Relaxed structures from a DFT study of the Ta adatom on Si-terminated C40 TaSi2(10-11)

They can include metastable forms and reference structures, such as a clean host or a free molecule. Learned potentials proposed many of the starting structures, and made any amorphous part.

A slab (Si85Ta36), relaxed in r2SCAN with the first 55 atoms held:
121
Lattice="11.9415 -7.7528 0 11.9415 7.7528 0 0 0 24" pbc="T T F"
Ta 8.359 -5.366 6.5
Ta 13.136 -5.366 6.5
Si 1.253 -0.216 6.529
Si 6.03 -0.216 6.529
Si 10.806 -0.216 6.529
Si 15.583 -0.216 6.529
Si 20.36 -0.216 6.529
Ta 5.971 2.387 6.5
Ta 10.747 2.387 6.5
Ta 15.524 2.387 6.5
Si 7.165 -3.113 7.025
Si 11.941 -3.113 7.025
Si 16.718 -3.113 7.025
Si 9.553 4.639 7.025
Si 14.33 4.639 7.025
Si 3.523 -0.915 7.637
Si 8.3 -0.915 7.637
Si 13.077 -0.915 7.637
Si 17.853 -0.915 7.637
Si 10.688 6.838 7.637
Si 10.688 -6.12 7.695
Si 3.523 1.633 7.695
Si 8.3 1.633 7.695
Si 13.077 1.633 7.695
Si 17.853 1.633 7.695
Si 9.553 -3.922 8.307
Si 14.33 -3.922 8.307
Si 7.165 3.831 8.307
Si 11.941 3.831 8.307
Si 16.718 3.831 8.307
Si 13.195 -6.82 8.803
Ta 5.971 -1.669 8.832
Ta 10.747 -1.669 8.832
Ta 15.524 -1.669 8.832
Ta 20.301 -1.669 8.832
Si 6.03 0.933 8.803
Si 10.806 0.933 8.803
Si 15.583 0.933 8.803
Si 20.36 0.933 8.803
Ta 13.136 6.084 8.832
Ta 7.165 -4.621 9.415
Ta 11.941 -4.621 9.415
Ta 16.718 -4.621 9.415
Ta 9.553 3.132 9.415
Ta 14.33 3.131 9.415
Si 8.418 -2.423 10.027
Si 13.195 -2.423 10.027
Si 17.971 -2.423 10.027
Ta 3.583 0.179 9.999
Ta 8.359 0.179 9.999
Ta 13.136 0.179 9.999
Ta 17.912 0.179 9.999
Ta 22.689 0.179 9.999
Si 10.807 5.33 10.027
Si 15.583 5.33 10.027
Si 9.564 -5.309 10.479
Si 14.334 -5.31 10.495
Si 7.158 2.433 10.497
Si 11.94 2.438 10.496
Si 16.705 2.448 10.532
Si 5.916 -3.118 11.145
Si 10.723 -3.11 11.138
Si 15.486 -3.114 11.142
Si 8.305 4.615 11.133
Si 13.085 4.631 11.131
Si 1.131 -0.579 11.209
Si 5.901 -0.579 11.216
Si 10.675 -0.59 11.211
Si 15.472 -0.566 11.238
Si 20.256 -0.619 11.209
Si 11.941 -6.122 11.818
Si 4.741 1.628 11.837
Si 9.518 1.615 11.834
Si 19.13 1.563 11.815
Si 14.306 1.626 11.866
Ta 8.427 -3.909 12.304
Ta 13.194 -3.9 12.307
Ta 6.002 3.846 12.304
Ta 10.768 3.843 12.294
Si 3.609 -1.254 12.372
Si 8.389 -1.274 12.412
Si 13.156 -1.277 12.38
Si 17.936 -1.263 12.426
Ta 15.553 3.867 12.418
Si 10.758 6.47 12.386
Ta 2.351 1 12.937
Ta 7.13 0.985 12.913
Ta 11.895 0.983 12.913
Ta 21.507 0.991 12.859
Ta 16.679 1.007 13.044
Si 18.095 3.15 13.267
Si 10.848 -4.556 13.419
Si 8.399 3.174 13.434
Ta 13.105 5.756 13.435
Si 15.591 -4.551 13.463
Ta 20.327 -2.051 13.461
Ta 5.98 -2.05 13.509
Ta 10.763 -2.014 13.479
Ta 15.54 -2.008 13.478
Si 13.144 3.204 13.456
Si 11.924 -7.524 14.009
Si 4.785 0.248 14.037
Si 9.541 0.229 14.039
Si 19.236 0.173 14.035
Si 14.273 0.191 14.05
Si 8.484 -5.159 14.744
Si 8.397 -2.621 14.653
Si 13.162 -2.6 14.662
Si 17.95 -2.606 14.657
Si 5.926 2.619 14.74
Si 10.617 2.65 14.736
Si 10.771 5.152 14.653
Si 15.331 5.405 14.697
Si 13.099 -5.101 14.755
Si 15.044 2.49 14.826
Si 10.755 -5.96 15.408
Si 12.873 1.635 15.437
Si 3.582 1.81 15.448
Si 8.317 1.782 15.436
Ta 17.023 3.759 15.378
Si 18.27 1.615 15.53

A slab (Si85Ta36), relaxed in r2SCAN with the first 55 atoms held:
121
Lattice="11.9415 -7.7528 0 11.9415 7.7528 0 0 0 24" pbc="T T F"
Ta 8.359 -5.366 6.5
Ta 13.136 -5.366 6.5
Si 1.253 -0.216 6.529
Si 6.03 -0.216 6.529
Si 10.806 -0.216 6.529
Si 15.583 -0.216 6.529
Si 20.36 -0.216 6.529
Ta 5.971 2.387 6.5
Ta 10.747 2.387 6.5
Ta 15.524 2.387 6.5
Si 7.165 -3.113 7.025
Si 11.941 -3.113 7.025
Si 16.718 -3.113 7.025
Si 9.553 4.639 7.025
Si 14.33 4.639 7.025
Si 3.523 -0.915 7.637
Si 8.3 -0.915 7.637
Si 13.077 -0.915 7.637
Si 17.853 -0.915 7.637
Si 10.688 6.838 7.637
Si 10.688 -6.12 7.695
Si 3.523 1.633 7.695
Si 8.3 1.633 7.695
Si 13.077 1.633 7.695
Si 17.853 1.633 7.695
Si 9.553 -3.922 8.307
Si 14.33 -3.922 8.307
Si 7.165 3.831 8.307
Si 11.941 3.831 8.307
Si 16.718 3.831 8.307
Si 13.195 -6.82 8.803
Ta 5.971 -1.669 8.832
Ta 10.747 -1.669 8.832
Ta 15.524 -1.669 8.832
Ta 20.301 -1.669 8.832
Si 6.03 0.933 8.803
Si 10.806 0.933 8.803
Si 15.583 0.933 8.803
Si 20.36 0.933 8.803
Ta 13.136 6.084 8.832
Ta 7.165 -4.621 9.415
Ta 11.941 -4.621 9.415
Ta 16.718 -4.621 9.415
Ta 9.553 3.132 9.415
Ta 14.33 3.131 9.415
Si 8.418 -2.423 10.027
Si 13.195 -2.423 10.027
Si 17.971 -2.423 10.027
Ta 3.583 0.179 9.999
Ta 8.359 0.179 9.999
Ta 13.136 0.179 9.999
Ta 17.912 0.179 9.999
Ta 22.689 0.179 9.999
Si 10.807 5.33 10.027
Si 15.583 5.33 10.027
Si 9.546 -5.317 10.494
Si 14.312 -5.304 10.531
Si 7.165 2.441 10.493
Si 11.938 2.435 10.494
Si 16.715 2.437 10.495
Si 5.913 -3.121 11.135
Si 10.688 -3.115 11.139
Si 15.468 -3.127 11.148
Si 8.319 4.626 11.142
Si 13.091 4.622 11.138
Si 1.143 -0.603 11.22
Si 5.914 -0.59 11.218
Si 10.686 -0.575 11.199
Si 15.46 -0.585 11.196
Si 20.237 -0.596 11.206
Si 4.757 1.617 11.849
Si 9.529 1.623 11.841
Si 14.304 1.623 11.83
Si 19.072 1.61 11.843
Si 11.941 -6.149 11.855
Ta 8.355 -3.894 12.287
Ta 10.793 3.842 12.306
Ta 15.55 3.847 12.298
Ta 6.01 3.851 12.306
Ta 13.152 -3.881 12.421
Si 3.628 -1.287 12.419
Si 8.388 -1.278 12.421
Si 13.176 -1.264 12.374
Si 17.97 -1.27 12.382
Si 10.788 6.471 12.401
Ta 21.439 0.941 12.92
Ta 2.376 0.969 12.937
Ta 7.146 0.99 12.915
Ta 11.913 0.979 12.914
Ta 16.679 0.969 12.914
Si 10.717 -4.589 13.322
Ta 15.602 -1.988 13.449
Si 17.944 3.177 13.434
Si 15.611 -4.551 13.514
Ta 6.008 -2.036 13.474
Ta 10.775 -2.033 13.49
Ta 20.333 -2.017 13.468
Si 8.438 3.199 13.456
Si 13.196 3.179 13.453
Ta 13.17 5.72 13.471
Si 4.823 0.211 14.035
Si 9.555 0.233 14.025
Si 14.325 0.239 14.027
Si 19.072 0.194 14.04
Si 11.976 -7.574 14.054
Si 17.974 -2.595 14.649
Si 8.226 -5.145 14.702
Si 8.435 -2.675 14.699
Si 5.994 2.627 14.739
Si 10.716 2.617 14.742
Si 15.465 2.624 14.736
Si 10.782 5.129 14.663
Si 15.569 5.138 14.666
Si 13.506 -2.478 14.776
Si 13.35 -5.314 14.853
Si 10.547 -6.047 15.315
Si 8.366 1.793 15.439
Si 13.122 1.793 15.446
Si 17.879 1.775 15.424
Ta 11.578 -3.743 15.503
Si 3.725 1.748 15.5

A slab (Si85Ta36), relaxed in r2SCAN with the first 55 atoms held:
121
Lattice="11.9415 -7.7528 0 11.9415 7.7528 0 0 0 24" pbc="T T F"
Ta 8.359 -5.366 6.5
Ta 13.136 -5.366 6.5
Si 1.253 -0.216 6.529
Si 6.03 -0.216 6.529
Si 10.806 -0.216 6.529
Si 15.583 -0.216 6.529
Si 20.36 -0.216 6.529
Ta 5.971 2.387 6.5
Ta 10.747 2.387 6.5
Ta 15.524 2.387 6.5
Si 7.165 -3.113 7.025
Si 11.941 -3.113 7.025
Si 16.718 -3.113 7.025
Si 9.553 4.639 7.025
Si 14.33 4.639 7.025
Si 3.523 -0.915 7.637
Si 8.3 -0.915 7.637
Si 13.077 -0.915 7.637
Si 17.853 -0.915 7.637
Si 10.688 6.838 7.637
Si 10.688 -6.12 7.695
Si 3.523 1.633 7.695
Si 8.3 1.633 7.695
Si 13.077 1.633 7.695
Si 17.853 1.633 7.695
Si 9.553 -3.922 8.307
Si 14.33 -3.922 8.307
Si 7.165 3.831 8.307
Si 11.941 3.831 8.307
Si 16.718 3.831 8.307
Si 13.195 -6.82 8.803
Ta 5.971 -1.669 8.832
Ta 10.747 -1.669 8.832
Ta 15.524 -1.669 8.832
Ta 20.301 -1.669 8.832
Si 6.03 0.933 8.803
Si 10.806 0.933 8.803
Si 15.583 0.933 8.803
Si 20.36 0.933 8.803
Ta 13.136 6.084 8.832
Ta 7.165 -4.621 9.415
Ta 11.941 -4.621 9.415
Ta 16.718 -4.621 9.415
Ta 9.553 3.132 9.415
Ta 14.33 3.131 9.415
Si 8.418 -2.423 10.027
Si 13.195 -2.423 10.027
Si 17.971 -2.423 10.027
Ta 3.583 0.179 9.999
Ta 8.359 0.179 9.999
Ta 13.136 0.179 9.999
Ta 17.912 0.179 9.999
Ta 22.689 0.179 9.999
Si 10.807 5.33 10.027
Si 15.583 5.33 10.027
Si 9.545 -5.314 10.511
Si 14.337 -5.306 10.501
Si 7.152 2.43 10.502
Si 11.932 2.438 10.499
Si 16.722 2.444 10.492
Si 5.922 -3.123 11.145
Si 8.308 4.62 11.111
Si 13.076 4.638 11.133
Si 10.701 -3.132 11.155
Si 15.485 -3.112 11.168
Si 1.153 -0.575 11.212
Si 5.903 -0.593 11.218
Si 10.682 -0.595 11.221
Si 15.463 -0.581 11.217
Si 20.246 -0.573 11.181
Si 11.927 -6.139 11.844
Si 9.518 1.61 11.846
Si 14.292 1.636 11.823
Si 4.755 1.627 11.853
Si 19.078 1.604 11.854
Ta 13.172 -3.907 12.311
Ta 6.01 3.865 12.34
Ta 10.753 3.853 12.301
Ta 15.54 3.856 12.304
Ta 8.372 -3.933 12.352
Si 3.609 -1.262 12.388
Si 8.391 -1.293 12.396
Si 13.168 -1.269 12.419
Si 17.994 -1.26 12.353
Si 10.832 6.495 12.368
Ta 2.375 1.016 12.943
Ta 7.137 0.963 12.924
Ta 11.892 0.994 12.922
Ta 16.655 1.004 12.922
Ta 21.47 0.963 12.919
Ta 20.441 -2.009 13.398
Si 13.167 3.205 13.43
Si 17.921 3.191 13.414
Si 10.812 -4.584 13.455
Si 15.604 -4.502 13.505
Ta 5.99 -2.02 13.479
Ta 10.767 -2.033 13.49
Ta 15.553 -1.924 13.517
Si 8.373 3.2 13.519
Ta 13.159 5.745 13.457
Si 11.956 -7.538 14.041
Si 9.559 0.197 14.046
Si 14.275 0.281 14.03
Si 19.168 0.109 14.135
Si 4.769 0.225 14.055
Si 15.555 5.229 14.619
Si 8.387 -2.565 14.673
Si 13.167 -2.622 14.676
Ta 18.16 -2.592 14.739
Si 10.688 2.641 14.746
Si 15.332 2.699 14.714
Si 10.84 5.144 14.651
Si 8.465 -5.165 14.833
Si 13.09 -5.123 14.751
Si 5.992 2.523 14.78
Si 17.024 -0.363 15.265
Si 3.527 1.77 15.442
Si 13.084 1.805 15.445
Si 10.788 -5.987 15.459
Si 8.363 1.731 15.456
Si 17.537 1.908 15.474

A slab (Si85Ta36), relaxed in r2SCAN with the first 55 atoms held:
121
Lattice="11.9415 -7.7528 0 11.9415 7.7528 0 0 0 24" pbc="T T F"
Ta 8.359 -5.366 6.5
Ta 13.136 -5.366 6.5
Si 1.253 -0.216 6.529
Si 6.03 -0.216 6.529
Si 10.806 -0.216 6.529
Si 15.583 -0.216 6.529
Si 20.36 -0.216 6.529
Ta 5.971 2.387 6.5
Ta 10.747 2.387 6.5
Ta 15.524 2.387 6.5
Si 7.165 -3.113 7.025
Si 11.941 -3.113 7.025
Si 16.718 -3.113 7.025
Si 9.553 4.639 7.025
Si 14.33 4.639 7.025
Si 3.523 -0.915 7.637
Si 8.3 -0.915 7.637
Si 13.077 -0.915 7.637
Si 17.853 -0.915 7.637
Si 10.688 6.838 7.637
Si 10.688 -6.12 7.695
Si 3.523 1.633 7.695
Si 8.3 1.633 7.695
Si 13.077 1.633 7.695
Si 17.853 1.633 7.695
Si 9.553 -3.922 8.307
Si 14.33 -3.922 8.307
Si 7.165 3.831 8.307
Si 11.941 3.831 8.307
Si 16.718 3.831 8.307
Si 13.195 -6.82 8.803
Ta 5.971 -1.669 8.832
Ta 10.747 -1.669 8.832
Ta 15.524 -1.669 8.832
Ta 20.301 -1.669 8.832
Si 6.03 0.933 8.803
Si 10.806 0.933 8.803
Si 15.583 0.933 8.803
Si 20.36 0.933 8.803
Ta 13.136 6.084 8.832
Ta 7.165 -4.621 9.415
Ta 11.941 -4.621 9.415
Ta 16.718 -4.621 9.415
Ta 9.553 3.132 9.415
Ta 14.33 3.131 9.415
Si 8.418 -2.423 10.027
Si 13.195 -2.423 10.027
Si 17.971 -2.423 10.027
Ta 3.583 0.179 9.999
Ta 8.359 0.179 9.999
Ta 13.136 0.179 9.999
Ta 17.912 0.179 9.999
Ta 22.689 0.179 9.999
Si 10.807 5.33 10.027
Si 15.583 5.33 10.027
Si 9.551 -5.317 10.495
Si 14.323 -5.313 10.502
Si 7.164 2.447 10.489
Si 16.721 2.439 10.498
Si 11.943 2.452 10.492
Si 5.927 -3.124 11.136
Si 15.471 -3.122 11.143
Si 8.315 4.636 11.137
Si 13.102 4.641 11.144
Si 10.698 -3.128 11.162
Si 1.134 -0.584 11.209
Si 5.917 -0.589 11.22
Si 10.672 -0.594 11.236
Si 15.456 -0.592 11.214
Si 20.237 -0.589 11.211
Si 11.916 -6.137 11.849
Si 4.742 1.618 11.841
Si 14.339 1.63 11.818
Si 19.08 1.604 11.841
Si 9.538 1.652 11.814
Ta 8.387 -3.934 12.31
Ta 13.159 -3.905 12.314
Ta 5.998 3.858 12.303
Ta 10.788 3.856 12.324
Ta 15.579 3.859 12.307
Si 3.627 -1.26 12.42
Si 8.398 -1.292 12.381
Si 13.145 -1.282 12.404
Si 17.924 -1.279 12.382
Si 10.787 6.483 12.387
Ta 2.353 0.98 12.92
Ta 7.136 1.018 12.925
Ta 11.963 1.019 12.854
Ta 16.686 0.979 12.931
Ta 21.468 0.971 12.924
Si 15.577 -4.557 13.437
Si 8.404 3.224 13.445
Si 13.223 3.205 13.445
Si 10.801 -4.56 13.491
Ta 6.004 -2.034 13.478
Ta 10.706 -2.014 13.524
Ta 15.515 -2.014 13.475
Ta 20.321 -2.005 13.458
Si 17.991 3.166 13.458
Ta 13.172 5.749 13.475
Si 14.324 0.224 14.023
Si 19.071 0.174 14.04
Si 11.951 -7.527 14.051
Si 4.791 0.213 14.08
Si 9.9 0.434 14.128
Si 17.928 -2.536 14.625
Si 10.78 5.236 14.642
Si 8.264 -5.348 14.741
Si 13.087 -5.143 14.736
Si 13.138 -2.608 14.658
Si 15.462 2.637 14.73
Si 5.839 2.693 14.726
Si 15.546 5.12 14.67
Si 8.508 -3.041 14.803
Si 10.865 2.687 14.806
Ta 7.922 -0.662 14.988
Si 17.857 1.738 15.445
Si 3.556 1.791 15.425
Si 13.168 1.792 15.438
Si 8.162 1.874 15.406
Si 10.739 -6.004 15.458

A slab (Si85Ta36), relaxed in r2SCAN with the first 55 atoms held:
121
Lattice="11.9415 -7.7528 0 11.9415 7.7528 0 0 0 24" pbc="T T F"
Ta 8.359 -5.366 6.5
Ta 13.136 -5.366 6.5
Si 1.253 -0.216 6.529
Si 6.03 -0.216 6.529
Si 10.806 -0.216 6.529
Si 15.583 -0.216 6.529
Si 20.36 -0.216 6.529
Ta 5.971 2.387 6.5
Ta 10.747 2.387 6.5
Ta 15.524 2.387 6.5
Si 7.165 -3.113 7.025
Si 11.941 -3.113 7.025
Si 16.718 -3.113 7.025
Si 9.553 4.639 7.025
Si 14.33 4.639 7.025
Si 3.523 -0.915 7.637
Si 8.3 -0.915 7.637
Si 13.077 -0.915 7.637
Si 17.853 -0.915 7.637
Si 10.688 6.838 7.637
Si 10.688 -6.12 7.695
Si 3.523 1.633 7.695
Si 8.3 1.633 7.695
Si 13.077 1.633 7.695
Si 17.853 1.633 7.695
Si 9.553 -3.922 8.307
Si 14.33 -3.922 8.307
Si 7.165 3.831 8.307
Si 11.941 3.831 8.307
Si 16.718 3.831 8.307
Si 13.195 -6.82 8.803
Ta 5.971 -1.669 8.832
Ta 10.747 -1.669 8.832
Ta 15.524 -1.669 8.832
Ta 20.301 -1.669 8.832
Si 6.03 0.933 8.803
Si 10.806 0.933 8.803
Si 15.583 0.933 8.803
Si 20.36 0.933 8.803
Ta 13.136 6.084 8.832
Ta 7.165 -4.621 9.415
Ta 11.941 -4.621 9.415
Ta 16.718 -4.621 9.415
Ta 9.553 3.132 9.415
Ta 14.33 3.131 9.415
Si 8.418 -2.423 10.027
Si 13.195 -2.423 10.027
Si 17.971 -2.423 10.027
Ta 3.583 0.179 9.999
Ta 8.359 0.179 9.999
Ta 13.136 0.179 9.999
Ta 17.912 0.179 9.999
Ta 22.689 0.179 9.999
Si 10.807 5.33 10.027
Si 15.583 5.33 10.027
Si 9.549 -5.316 10.503
Si 14.335 -5.312 10.51
Si 7.159 2.437 10.503
Si 11.933 2.439 10.504
Si 16.715 2.435 10.503
Si 5.925 -3.125 11.149
Si 10.696 -3.122 11.15
Si 15.474 -3.115 11.117
Si 8.324 4.635 11.136
Si 13.09 4.632 11.141
Si 1.146 -0.583 11.215
Si 5.913 -0.594 11.221
Si 10.684 -0.589 11.224
Si 15.455 -0.561 11.186
Si 20.235 -0.572 11.192
Si 4.775 1.613 11.829
Si 9.529 1.621 11.848
Si 14.301 1.62 11.849
Si 11.918 -6.141 11.851
Si 19.074 1.61 11.85
Ta 8.378 -3.912 12.31
Ta 13.161 -3.897 12.317
Ta 15.557 3.844 12.313
Ta 6.016 3.876 12.34
Ta 10.779 3.857 12.316
Si 3.611 -1.281 12.416
Si 8.396 -1.286 12.41
Si 13.156 -1.266 12.413
Si 17.977 -1.242 12.361
Si 10.799 6.489 12.38
Ta 2.373 0.982 12.948
Ta 7.15 0.98 12.916
Ta 11.903 0.991 12.934
Ta 21.455 0.963 12.924
Ta 16.676 0.966 12.954
Si 10.789 -4.573 13.447
Si 15.597 -4.549 13.422
Ta 15.511 -2.004 13.422
Ta 20.394 -1.979 13.444
Si 17.97 3.184 13.445
Ta 5.993 -2.02 13.484
Ta 10.77 -2.03 13.485
Si 8.382 3.216 13.504
Si 13.193 3.195 13.457
Ta 13.162 5.736 13.47
Si 11.929 -7.549 14.046
Si 9.557 0.207 14.041
Si 14.307 0.228 14.048
Si 4.809 0.253 14.037
Si 19.111 0.166 14.174
Si 13.012 -5.189 14.694
Si 8.399 -2.606 14.67
Ta 17.938 -2.487 14.707
Si 15.454 2.618 14.747
Si 10.825 5.156 14.666
Si 15.565 5.162 14.661
Si 8.31 -5.12 14.761
Si 13.196 -2.717 14.765
Si 6.029 2.604 14.761
Si 10.71 2.649 14.774
Si 10.734 -5.976 15.446
Si 3.486 1.823 15.436
Si 13.118 1.798 15.443
Si 17.865 1.83 15.442
Si 8.375 1.766 15.46
Si 15.548 -3.343 15.71

A slab (Si85Ta36), relaxed in r2SCAN with the first 55 atoms held:
121
Lattice="11.9415 -7.7528 0 11.9415 7.7528 0 0 0 24" pbc="T T F"
Ta 8.359 -5.366 6.5
Ta 13.136 -5.366 6.5
Si 1.253 -0.216 6.529
Si 6.03 -0.216 6.529
Si 10.806 -0.216 6.529
Si 15.583 -0.216 6.529
Si 20.36 -0.216 6.529
Ta 5.971 2.387 6.5
Ta 10.747 2.387 6.5
Ta 15.524 2.387 6.5
Si 7.165 -3.113 7.025
Si 11.941 -3.113 7.025
Si 16.718 -3.113 7.025
Si 9.553 4.639 7.025
Si 14.33 4.639 7.025
Si 3.523 -0.915 7.637
Si 8.3 -0.915 7.637
Si 13.077 -0.915 7.637
Si 17.853 -0.915 7.637
Si 10.688 6.838 7.637
Si 10.688 -6.12 7.695
Si 3.523 1.633 7.695
Si 8.3 1.633 7.695
Si 13.077 1.633 7.695
Si 17.853 1.633 7.695
Si 9.553 -3.922 8.307
Si 14.33 -3.922 8.307
Si 7.165 3.831 8.307
Si 11.941 3.831 8.307
Si 16.718 3.831 8.307
Si 13.195 -6.82 8.803
Ta 5.971 -1.669 8.832
Ta 10.747 -1.669 8.832
Ta 15.524 -1.669 8.832
Ta 20.301 -1.669 8.832
Si 6.03 0.933 8.803
Si 10.806 0.933 8.803
Si 15.583 0.933 8.803
Si 20.36 0.933 8.803
Ta 13.136 6.084 8.832
Ta 7.165 -4.621 9.415
Ta 11.941 -4.621 9.415
Ta 16.718 -4.621 9.415
Ta 9.553 3.132 9.415
Ta 14.33 3.131 9.415
Si 8.418 -2.423 10.027
Si 13.195 -2.423 10.027
Si 17.971 -2.423 10.027
Ta 3.583 0.179 9.999
Ta 8.359 0.179 9.999
Ta 13.136 0.179 9.999
Ta 17.912 0.179 9.999
Ta 22.689 0.179 9.999
Si 10.807 5.33 10.027
Si 15.583 5.33 10.027
Si 9.554 -5.315 10.502
Si 14.329 -5.309 10.506
Si 7.154 2.436 10.506
Si 11.935 2.438 10.505
Si 16.719 2.438 10.498
Si 5.931 -3.121 11.146
Si 10.703 -3.124 11.149
Si 15.474 -3.127 11.104
Si 8.325 4.637 11.141
Si 13.088 4.63 11.146
Si 1.141 -0.585 11.22
Si 5.91 -0.592 11.218
Si 10.687 -0.587 11.226
Si 15.459 -0.555 11.178
Si 20.236 -0.575 11.201
Si 4.767 1.62 11.843
Si 14.303 1.637 11.819
Si 19.085 1.618 11.841
Si 11.924 -6.132 11.851
Si 9.528 1.614 11.851
Ta 8.396 -3.913 12.315
Ta 13.184 -3.889 12.34
Si 17.972 -1.238 12.344
Ta 10.773 3.85 12.308
Ta 15.567 3.838 12.318
Ta 6.018 3.878 12.347
Si 3.607 -1.277 12.407
Si 8.392 -1.282 12.405
Si 13.162 -1.253 12.382
Si 10.775 6.481 12.398
Ta 2.37 0.995 12.936
Ta 7.135 0.973 12.933
Ta 16.692 0.991 12.9
Ta 21.462 0.98 12.92
Ta 11.91 0.999 12.951
Ta 15.491 -2.001 13.412
Si 17.981 3.193 13.447
Si 10.807 -4.573 13.463
Si 15.613 -4.555 13.466
Ta 5.99 -2.015 13.477
Ta 10.768 -2.029 13.482
Ta 20.342 -1.989 13.466
Si 8.399 3.202 13.48
Si 13.2 3.208 13.463
Ta 13.15 5.737 13.476
Si 11.927 -7.543 14.047
Si 9.563 0.205 14.047
Si 4.773 0.227 14.054
Si 19.095 0.185 14.148
Si 14.334 0.275 14.098
Si 8.394 -2.599 14.661
Ta 17.856 -2.5 14.679
Si 15.474 2.603 14.749
Si 10.806 5.146 14.667
Si 15.557 5.172 14.652
Si 13.087 -5.181 14.769
Si 8.318 -5.132 14.762
Si 13.1 -2.727 14.773
Si 6.005 2.593 14.785
Si 10.66 2.651 14.75
Si 3.542 1.763 15.442
Si 8.367 1.757 15.443
Si 17.861 1.832 15.438
Si 10.732 -5.977 15.454
Si 13.114 1.829 15.474
Si 14.953 -1.493 15.83

A slab (Si85Ta36), relaxed in r2SCAN with the first 55 atoms held:
121
Lattice="11.9415 -7.7528 0 11.9415 7.7528 0 0 0 24" pbc="T T F"
Ta 8.359 -5.366 6.5
Ta 13.136 -5.366 6.5
Si 1.253 -0.216 6.529
Si 6.03 -0.216 6.529
Si 10.806 -0.216 6.529
Si 15.583 -0.216 6.529
Si 20.36 -0.216 6.529
Ta 5.971 2.387 6.5
Ta 10.747 2.387 6.5
Ta 15.524 2.387 6.5
Si 7.165 -3.113 7.025
Si 11.941 -3.113 7.025
Si 16.718 -3.113 7.025
Si 9.553 4.639 7.025
Si 14.33 4.639 7.025
Si 3.523 -0.915 7.637
Si 8.3 -0.915 7.637
Si 13.077 -0.915 7.637
Si 17.853 -0.915 7.637
Si 10.688 6.838 7.637
Si 10.688 -6.12 7.695
Si 3.523 1.633 7.695
Si 8.3 1.633 7.695
Si 13.077 1.633 7.695
Si 17.853 1.633 7.695
Si 9.553 -3.922 8.307
Si 14.33 -3.922 8.307
Si 7.165 3.831 8.307
Si 11.941 3.831 8.307
Si 16.718 3.831 8.307
Si 13.195 -6.82 8.803
Ta 5.971 -1.669 8.832
Ta 10.747 -1.669 8.832
Ta 15.524 -1.669 8.832
Ta 20.301 -1.669 8.832
Si 6.03 0.933 8.803
Si 10.806 0.933 8.803
Si 15.583 0.933 8.803
Si 20.36 0.933 8.803
Ta 13.136 6.084 8.832
Ta 7.165 -4.621 9.415
Ta 11.941 -4.621 9.415
Ta 16.718 -4.621 9.415
Ta 9.553 3.132 9.415
Ta 14.33 3.131 9.415
Si 8.418 -2.423 10.027
Si 13.195 -2.423 10.027
Si 17.971 -2.423 10.027
Ta 3.583 0.179 9.999
Ta 8.359 0.179 9.999
Ta 13.136 0.179 9.999
Ta 17.912 0.179 9.999
Ta 22.689 0.179 9.999
Si 10.807 5.33 10.027
Si 15.583 5.33 10.027
Si 9.564 -5.309 10.48
Si 14.331 -5.31 10.496
Si 7.162 2.433 10.497
Si 11.936 2.434 10.483
Si 16.698 2.448 10.544
Si 10.721 -3.118 11.141
Si 15.487 -3.118 11.142
Si 8.3 4.617 11.133
Si 13.076 4.659 11.128
Si 5.918 -3.118 11.15
Si 1.13 -0.573 11.216
Si 5.909 -0.569 11.208
Si 10.669 -0.602 11.203
Si 15.482 -0.597 11.221
Si 20.266 -0.618 11.208
Si 11.937 -6.12 11.826
Si 4.744 1.639 11.818
Si 9.515 1.61 11.841
Si 19.136 1.564 11.807
Si 14.363 1.597 11.875
Ta 8.411 -3.909 12.297
Ta 13.194 -3.898 12.317
Si 3.623 -1.237 12.281
Ta 5.997 3.847 12.296
Ta 10.749 3.842 12.287
Si 8.391 -1.278 12.415
Si 13.172 -1.276 12.412
Si 17.956 -1.282 12.418
Si 10.773 6.468 12.403
Ta 15.546 3.897 12.473
Ta 2.356 0.998 12.925
Ta 7.133 0.979 12.916
Ta 11.891 0.952 12.893
Ta 21.51 0.988 12.873
Ta 16.721 0.941 12.955
Si 13.079 3.158 13.236
Si 18.078 3.124 13.289
Si 10.839 -4.558 13.436
Si 8.397 3.176 13.448
Si 15.597 -4.557 13.464
Ta 20.33 -2.052 13.463
Ta 6.004 -2.043 13.511
Ta 10.761 -2.017 13.474
Ta 15.561 -2.015 13.48
Ta 13.132 5.731 13.496
Si 11.937 -7.52 14.02
Si 9.54 0.223 14.036
Si 14.297 0.212 14.038
Si 19.228 0.185 14.018
Si 4.804 0.29 14.033
Si 3.522 -1.955 14.608
Si 10.754 5.128 14.644
Si 8.442 -5.17 14.745
Si 8.407 -2.651 14.659
Si 13.173 -2.595 14.669
Si 17.963 -2.62 14.664
Si 5.924 2.636 14.742
Si 10.646 2.587 14.718
Si 13.101 -5.122 14.752
Si 14.322 3.661 15.117
Ta 16.793 3.744 15.263
Si 10.749 -5.967 15.426
Si 18.108 1.638 15.431
Si 12.885 1.687 15.379
Si 8.348 1.783 15.448
Si 3.579 1.82 15.461
